Relaxed structures: InAs/InAs0.125P0.875 on InP(001)

Each layer is strained to the substrate's lattice, and an alloy is one quasirandom cell.

A superlattice of the two layers (As28In48P20), relaxed in r2SCAN:
96
Lattice="8.3226 0 0 0 8.3226 0 0 0 36.7434" pbc="T T T"
In 4.172 4.201 0.812
In 8.31 4.164 0.774
In 4.162 8.281 0.796
In 8.321 8.32 0.758
As 2.069 4.169 2.354
As 6.252 4.169 2.377
As 2.07 8.314 2.352
As 6.252 8.315 2.355
In 2.079 2.08 3.921
In 6.243 2.075 3.929
In 2.071 6.242 3.937
In 6.252 6.247 3.945
As 0.002 2.079 5.505
As 4.159 2.079 5.501
As 0.002 6.243 5.523
As 4.159 6.243 5.505
In 0.001 0.004 7.088
In 4.16 0.001 7.081
In 0 4.157 7.086
In 4.161 4.16 7.079
As 2.083 0.001 8.659
As 6.24 0.001 8.658
As 2.082 4.16 8.659
As 6.24 4.16 8.658
In 2.081 2.08 10.233
In 6.241 2.08 10.235
In 2.081 6.243 10.232
In 6.242 6.242 10.233
As 0.001 2.079 11.808
As 4.16 2.079 11.807
As 0.001 6.244 11.809
As 4.16 6.244 11.808
In 0 0 13.388
In 4.162 0.001 13.386
In 0.005 4.161 13.38
In 4.157 4.16 13.378
As 6.24 4.159 14.941
As 2.082 0.002 14.964
As 6.24 0.002 14.962
As 2.082 4.159 14.961
In 2.082 2.081 16.543
In 6.242 2.092 16.528
In 2.087 6.242 16.535
In 6.236 6.231 16.52
As 4.169 2.094 18.112
As 8.315 2.094 18.108
As 4.169 6.23 18.109
As 8.315 6.23 18.085
In 8.279 8.311 19.647
In 4.207 0 19.665
In 4.163 4.162 19.708
In 8.321 4.174 19.69
P 2.072 4.174 21.174
P 6.25 4.172 21.177
As 2.074 8.312 21.17
P 6.252 8.311 21.178
In 6.285 2.082 22.632
In 2.037 2.121 22.668
In 2.079 6.203 22.71
In 6.245 6.24 22.674
As 4.17 2.085 24.161
P 8.313 2.086 24.169
P 4.17 6.236 24.164
P 8.314 6.236 24.168
In 8.317 4.163 25.647
In 0 8.321 25.638
In 4.166 4.2 25.682
In 4.161 8.282 25.673
P 2.072 4.167 27.131
P 6.25 4.167 27.13
P 2.072 8.317 27.13
P 6.25 8.317 27.13
In 2.081 2.081 28.601
In 6.242 2.086 28.592
In 2.076 6.242 28.609
In 6.248 6.236 28.601
P 4.167 2.089 30.072
P 8.317 2.09 30.072
P 4.167 6.234 30.072
P 8.317 6.234 30.07
In 4.202 0.001 31.529
In 8.284 8.317 31.519
In 4.163 4.161 31.565
In 8.321 4.168 31.555
P 2.074 4.172 33.035
P 6.248 4.171 33.036
As 2.076 8.313 33.041
P 6.249 8.312 33.039
In 2.035 2.124 34.534
In 6.285 2.083 34.491
In 6.243 6.239 34.533
In 2.08 6.199 34.575
As 4.172 2.088 36.029
P 8.31 2.089 36.035
P 4.173 6.233 36.03
P 8.312 6.234 36.03
